Relaxed crystal structures

MnBO3 (C2/c), relaxed in PBE+U:
{"group": "C2/c", "cell": {"a": 7.875, "b": 4.877, "c": 5.605, "beta": 117.45}, "sites": [["Mn", "4c", 0.25, 0.25, 0], ["B", "4e", 0, 0.7744, 0.75], ["O", "4e", 0, 0.0604, 0.75], ["O", "8f", 0.1447, 0.629, 0.7345]]}

MnBO3 (P21/c), relaxed in r2SCAN+U:
{"group": "P2_1/c", "cell": {"a": 8.01, "b": 4.643, "c": 5.645, "beta": 119.93}, "sites": [["Mn", "2a", 0, 0, 0], ["Mn", "2d", 0.5, 0, 0.5], ["B", "4e", 0.7466, 0.4999, 0.7257], ["O", "4e", 0.7449, 0.7969, 0.7411], ["O", "4e", 0.8992, 0.3633, 0.7257], ["O", "4e", 0.6026, 0.3402, 0.725]]}

Li2Mn3O6 (C2/m), relaxed in r2SCAN+U:
{"group": "C2/m", "cell": {"a": 5.151, "b": 8.593, "c": 5.014, "beta": 111.25}, "sites": [["Li", "4h", 0, 0.6535, 0.5], ["Mn", "2c", 0, 0, 0.5], ["Mn", "4g", 0, 0.1753, 0], ["O", "4i", 0.2136, 0, 0.262], ["O", "8j", 0.2829, 0.3239, 0.2383]]}

LiMn2O4 (P-3m1), relaxed in r2SCAN+U:
{"group": "P-3m1", "cell": {"a": 5.694, "c": 4.85}, "sites": [["Li", "2d", "1/3", "2/3", 0.5633], ["Mn", "3e", 0.5, 0, 0], ["Mn", "1b", 0, 0, 0.5], ["O", "6i", 0.8237, 0.1763, 0.2218], ["O", "2d", "1/3", "2/3", 0.1943]]}

LiMn2O4 (C2/m), relaxed in r2SCAN+U:
{"group": "C2/m", "cell": {"a": 9.84, "b": 5.584, "c": 4.794, "beta": 88.21}, "sites": [["Li", "4f", 0.25, 0.25, 0.5], ["Mn", "2b", 0, 0.5, 0], ["Mn", "4e", 0.25, 0.25, 0], ["Mn", "2c", 0, 0, 0.5], ["O", "4i", 0.1763, 0, 0.2406], ["O", "8j", 0.907, 0.2572, 0.2197], ["O", "4i", 0.6653, 0, 0.2097]]}
